Relaxed structures from a DFT study of the bcc Mo(110) / D023 Al3Zr(114) junction

They can include metastable forms and reference structures, such as a clean host or a free molecule. Learned potentials proposed many of the starting structures, and made any amorphous part.

One of the parted halves (60 Al and 20 Zr atoms), relaxed in r2SCAN with the first 32 atoms held:
80
Lattice="10.5682 0 0 3.1609 10.8311 0 0 0 34" pbc="T T F"
Zr 5.167 1.145 24.838
Zr 6.747 6.561 24.838
Al 2.412 0.447 24.901
Al 8.091 1.799 24.9
Al 10.919 2.484 24.898
Al 3.202 3.155 24.901
Al 6.054 3.826 24.905
Al 8.882 4.511 24.903
Al 3.993 5.863 24.901
Al 9.672 7.215 24.9
Al 12.499 7.9 24.898
Al 4.783 8.571 24.901
Al 7.634 9.241 24.905
Al 10.462 9.926 24.903
Zr 11.806 5.164 24.964
Zr 13.387 10.58 24.964
Zr 4.48 4.26 27.212
Zr 6.061 9.675 27.212
Al 8.652 0.183 27.271
Al 0.936 0.854 27.275
Al 3.787 1.525 27.279
Al 6.615 2.209 27.276
Zr 9.539 2.863 27.338
Al 1.726 3.562 27.275
Al 7.405 4.914 27.274
Al 10.233 5.598 27.271
Al 2.516 6.269 27.275
Al 5.368 6.94 27.279
Al 8.195 7.625 27.276
Zr 11.12 8.279 27.338
Al 3.306 8.977 27.275
Al 8.985 10.329 27.274
Al 7.684 1.932 17.521
Al 8.461 4.623 17.522
Al 9.264 7.348 17.523
Al 10.042 10.039 17.52
Al 5.658 3.951 17.597
Al 7.24 9.366 17.597
Al 11.431 5.279 17.67
Al 13.006 10.696 17.664
Zr 10.448 2.622 17.78
Zr 12.029 8.038 17.782
Al 2.008 0.592 17.896
Zr 4.891 1.237 17.898
Al 2.777 3.259 17.895
Al 3.59 6.007 17.895
Zr 6.471 6.653 17.898
Al 4.356 8.677 17.897
Zr 8.154 0.323 20.065
Al 6.205 2.343 20.077
Al 9.003 3.013 20.104
Al 6.986 5.026 20.078
Zr 9.735 5.739 20.065
Al 7.785 7.759 20.077
Al 10.585 8.429 20.107
Al 8.567 10.441 20.078
Al 0.475 0.989 20.17
Al 3.315 1.667 20.175
Al 1.262 3.69 20.174
Zr 4.214 4.343 20.25
Al 2.056 6.406 20.171
Al 4.894 7.083 20.175
Al 2.843 9.107 20.174
Zr 5.795 9.759 20.25
Zr 7.435 3.446 22.415
Zr 9.016 8.862 22.415
Al 3.908 0.037 22.526
Al 6.768 0.704 22.537
Al 9.574 1.392 22.528
Al 4.698 2.742 22.527
Al 10.365 4.099 22.525
Al 2.602 4.789 22.514
Al 5.488 5.453 22.526
Al 8.348 6.12 22.537
Al 11.153 6.808 22.529
Al 6.278 8.157 22.527
Al 11.947 9.516 22.526
Al 4.184 10.205 22.515
Zr 1.948 2.043 22.621
Zr 3.528 7.459 22.621
